Relaxed surfaces of ScCo3Zn9 (C2/m)

Miller indices refer to the conventional cell with roughly a = 5.0 Å, b = 12.1 Å, c = 6.5 Å, beta = 111.5°. A slab's termination, or an adsorbate's site, needn't be the most stable one. Unless it was free, the lattice is the bulk crystal's, which may come from another functional.

A (001) slab (12 Co, 4 Sc and 36 Zn atoms, net moment 10.9 μB), relaxed in r2SCAN:
52
Lattice="4.9005 0 0 0 11.9174 0 0 0 27.1946" pbc="T T F"
Zn 1.106 5.959 7.503
Co 3.429 5.959 7.902
Zn 2.404 3.794 8.532
Zn 2.404 8.123 8.532
Zn 4.883 1.954 8.614
Zn 4.883 9.964 8.614
Zn 2.441 1.204 9.17
Zn 4.854 4.563 9.19
Zn 4.854 7.354 9.19
Zn 2.441 10.714 9.17
Sc 2.505 5.959 10.434
Co 1.187 2.853 10.533
Co 3.661 2.894 10.546
Co 3.661 9.023 10.546
Co 1.187 9.065 10.533
Sc 4.876 0 10.661
Zn 0.057 4.626 11.797
Zn 0.057 7.291 11.797
Zn 2.458 1.284 11.938
Zn 2.458 10.634 11.938
Zn 2.401 3.897 12.518
Zn 2.401 8.02 12.518
Zn 4.825 2.057 12.639
Zn 4.825 9.86 12.639
Co 1.266 5.959 13.527
Zn 3.72 5.959 13.496
Zn 1.242 0 13.699
Co 3.696 0 13.667
Zn 0.138 3.901 14.555
Zn 0.138 8.016 14.555
Zn 2.561 2.062 14.677
Zn 2.561 9.856 14.677
Zn 2.504 4.675 15.257
Zn 2.504 7.242 15.257
Zn 0.005 1.332 15.398
Zn 0.005 10.585 15.398
Sc 0.086 5.959 16.534
Co 1.302 3.065 16.648
Co 1.302 8.853 16.648
Co 3.775 3.106 16.661
Co 3.775 8.811 16.661
Sc 2.458 0 16.761
Zn 0.108 1.395 18.005
Zn 2.521 4.755 18.025
Zn 2.521 7.162 18.025
Zn 0.108 10.522 18.005
Zn 0.079 4.005 18.581
Zn 0.079 7.912 18.581
Zn 2.559 2.164 18.663
Zn 2.559 9.753 18.663
Co 1.533 0 19.292
Zn 3.857 0 19.692

A (001) slab (6 Co, 2 Sc and 18 Zn atoms, net moment 7.8 μB), relaxed in r2SCAN with the first 10 atoms held:
26
Lattice="4.9005 0 0 -2.4502 5.9587 0 0 0 26.1782" pbc="T T F"
Zn 2.49 1.309 11.853
Zn 0.039 4.65 11.853
Zn -0.046 2.058 12.581
Zn 2.404 3.901 12.581
Zn 1.256 0 13.597
Co 3.706 0 13.597
Zn 2.558 2.058 14.614
Zn 0.108 3.901 14.614
Zn 0.023 1.309 15.342
Zn 2.473 4.65 15.342
Zn 3.592 0 7.429
Co 1.053 0 7.75
Zn -0.027 2.084 8.5
Zn 2.423 3.875 8.5
Zn 2.414 1.349 9.177
Zn -0.037 4.609 9.177
Sc 0.052 0 10.511
Co 1.207 2.972 10.541
Co 3.657 2.987 10.541
Sc 2.51 0 16.604
Co -1.154 3.006 16.67
Co 1.296 2.952 16.67
Zn 0.06 1.212 17.999
Zn 2.51 4.746 17.999
Zn 2.523 2.048 18.552
Zn 0.073 3.911 18.552

A (021) slab (9 Co, 3 Sc and 27 Zn atoms, net moment 11.7 μB), relaxed in r2SCAN with the first 13 atoms held:
39
Lattice="4.9005 0 0 0.0619 8.5613 0 0 0 26.4125" pbc="T T F"
Zn 4.855 2.91 11.729
Sc 0 0 11.774
Zn 2.49 1.865 11.76
Zn 0.108 5.652 11.82
Zn 2.473 6.696 11.789
Zn 2.558 4.369 13.143
Zn 2.49 0.043 13.639
Zn 1.256 2.207 13.914
Co 3.706 2.207 13.914
Co 1.287 6.488 13.914
Co 3.737 6.488 13.914
Zn 4.923 4.371 14.188
Zn 4.855 0.045 14.684
Zn 4.911 5.987 7.422
Zn 0.028 2.421 7.462
Zn 2.477 7.138 7.504
Zn 2.509 1.197 7.582
Sc 2.466 4.153 7.781
Zn 0.108 8.54 8.722
Zn 0.043 4.242 9.437
Co 1.228 2.111 9.619
Co 3.691 2.119 9.59
Co 1.278 6.365 9.608
Zn 3.74 6.406 9.667
Zn 2.455 8.542 9.956
Zn 2.399 4.213 10.527
Zn 2.582 1.446 16.042
Zn 2.511 7.295 15.982
Zn 0.022 2.534 16.055
Sc 2.498 4.34 16.074
Zn 0.091 6.298 16.057
Zn 0.093 0.36 18.024
Co 1.379 2.511 18.036
Co 3.681 2.524 18.104
Zn 0.104 4.588 18.102
Co 1.382 6.711 18.097
Zn 3.805 6.744 18.374
Zn 2.507 0.344 18.455
Zn 2.5 4.599 18.872

A (010) slab (6 Co, 2 Sc and 18 Zn atoms, net moment 8.3 μB), relaxed in r2SCAN with the first 11 atoms held:
26
Lattice="4.9005 0 0 -2.3884 6.1473 0 0 0 25.5087" pbc="T T F"
Co 1.225 0 10.429
Co 3.675 0 10.429
Zn 2.404 2.057 11.351
Zn 0.108 4.09 11.351
Zn 0.039 1.329 12.1
Zn 2.473 4.818 12.1
Sc 2.45 0 13.409
Zn -1.194 3.074 13.409
Co 1.256 3.074 13.409
Zn 0.039 1.329 14.717
Zn 2.473 4.818 14.717
Zn 1.256 3.074 7.405
Co -1.194 3.074 7.57
Sc 0 0 7.857
Zn 2.459 1.315 8.704
Zn 0.053 4.832 8.704
Zn -0.029 2.128 9.618
Zn 2.542 4.02 9.618
Zn 2.398 2.054 15.377
Zn 0.115 4.094 15.377
Co 3.661 0.03 16.425
Co -1.149 6.117 16.425
Zn -0.033 2.01 17.426
Zn 2.545 4.137 17.426
Zn 2.417 1.551 17.903
Zn 0.095 4.597 17.903

A (11-1) slab (9 Co, 3 Sc and 27 Zn atoms, net moment 12.6 μB), relaxed in r2SCAN with the first 13 atoms held:
39
Lattice="6.4428 0 0 0.9554 6.5717 0 0 0 26.4352" pbc="T T F"
Zn 5.241 4.691 11.69
Zn 1.886 1.633 11.97
Zn 4.316 0.631 12.561
Co 5.989 2.485 12.591
Zn 1.219 4.339 12.621
Co 3.245 5.771 12.591
Zn 3.649 3.337 13.212
Zn 0.293 0.279 13.492
Zn 2.658 0.584 14.746
Zn 5.057 1.684 14.711
Zn 1.013 2.783 14.676
Co 2.313 4.969 14.711
Sc 5.534 4.969 14.711
Zn 7.333 6.448 7.669
Zn 3.737 3.26 8.041
Zn 6.116 2.426 8.132
Zn 3.251 5.828 8.289
Co 1.464 4.178 8.423
Co 4.307 0.831 8.562
Zn 5.586 4.934 8.809
Zn 2.032 1.744 9.013
Zn 0.477 3.234 10.444
Co 3.242 0 10.463
Sc 6.353 0.077 10.49
Zn 2.826 4.426 10.519
Zn 4.404 2.267 10.619
Zn 3.343 3.05 15.845
Zn 0.008 0.022 16.209
Zn 5.817 2.801 16.826
Zn 3.457 5.622 16.784
Co 4.114 0.936 16.882
Co 1.436 4.168 16.861
Zn 1.728 1.654 17.468
Zn 5.839 5.312 17.875
Sc 3.636 3.374 18.644
Zn 5.709 1.2 18.85
Co 0.563 3.363 18.883
Zn 1.789 5.65 18.924
Zn 3.13 0.143 19.052
